Relaxed crystal structures

RbCo2In9 (P6/mmm), relaxed in r2SCAN:
{"group": "P6/mmm", "cell": {"a": 8.77, "c": 4.262}, "sites": [["Rb", "1a", 0, 0, 0], ["Co", "2c", "1/3", "2/3", 0], ["In", "3f", 0.5, 0, 0], ["In", "6m", 0.2107, 0.4214, 0.5]]}

BaCo2Al9 (P6/mmm), relaxed in r2SCAN:
{"group": "P6/mmm", "cell": {"a": 7.88, "c": 3.948}, "sites": [["Ba", "1a", 0, 0, 0], ["Co", "2c", "1/3", "2/3", 0], ["Al", "3f", 0.5, 0, 0], ["Al", "6m", 0.2168, 0.4336, 0.5]]}

SrCo2Al9 (P6/mmm), relaxed in r2SCAN:
{"group": "P6/mmm", "cell": {"a": 7.85, "c": 3.899}, "sites": [["Sr", "1a", 0, 0, 0], ["Co", "2c", "1/3", "2/3", 0], ["Al", "3f", 0.5, 0, 0], ["Al", "6m", 0.2152, 0.4304, 0.5]]}

EuCo2Al9 (P6/mmm), relaxed in r2SCAN:
{"group": "P6/mmm", "cell": {"a": 7.819, "c": 3.881}, "sites": [["Eu", "1a", 0, 0, 0], ["Co", "2c", "1/3", "2/3", 0], ["Al", "3f", 0.5, 0, 0], ["Al", "6m", 0.2141, 0.4282, 0.5]]}

BaCo2Ga6Al3 (P6/mmm), relaxed in r2SCAN:
{"group": "P6/mmm", "cell": {"a": 7.817, "c": 3.922}, "sites": [["Ba", "1a", 0, 0, 0], ["Co", "2c", "1/3", "2/3", 0], ["Al", "3f", 0.5, 0, 0], ["Ga", "6m", 0.2133, 0.4266, 0.5]]}

BaCo2Ga3Al6 (P6/mmm), relaxed in r2SCAN:
{"group": "P6/mmm", "cell": {"a": 7.889, "c": 3.933}, "sites": [["Ba", "1a", 0, 0, 0], ["Co", "2c", "1/3", "2/3", 0], ["Ga", "3f", 0.5, 0, 0], ["Al", "6m", 0.216, 0.432, 0.5]]}

LaCo2Al9 (P6/mmm), relaxed in r2SCAN:
{"group": "P6/mmm", "cell": {"a": 7.783, "c": 3.899}, "sites": [["La", "1a", 0, 0, 0], ["Co", "2c", "1/3", "2/3", 0], ["Al", "3f", 0.5, 0, 0], ["Al", "6m", 0.2137, 0.4274, 0.5]]}

BaCo2Al6Si3 (P6/mmm), relaxed in r2SCAN:
{"group": "P6/mmm", "cell": {"a": 7.673, "c": 3.911}, "sites": [["Ba", "1a", 0, 0, 0], ["Co", "2c", "1/3", "2/3", 0], ["Si", "3f", 0.5, 0, 0], ["Al", "6m", 0.2127, 0.4254, 0.5]]}

CeCo2Al9 (P6/mmm), relaxed in r2SCAN:
{"group": "P6/mmm", "cell": {"a": 7.777, "c": 3.888}, "sites": [["Ce", "1a", 0, 0, 0], ["Co", "2c", "1/3", "2/3", 0], ["Al", "3f", 0.5, 0, 0], ["Al", "6m", 0.2131, 0.4262, 0.5]]}
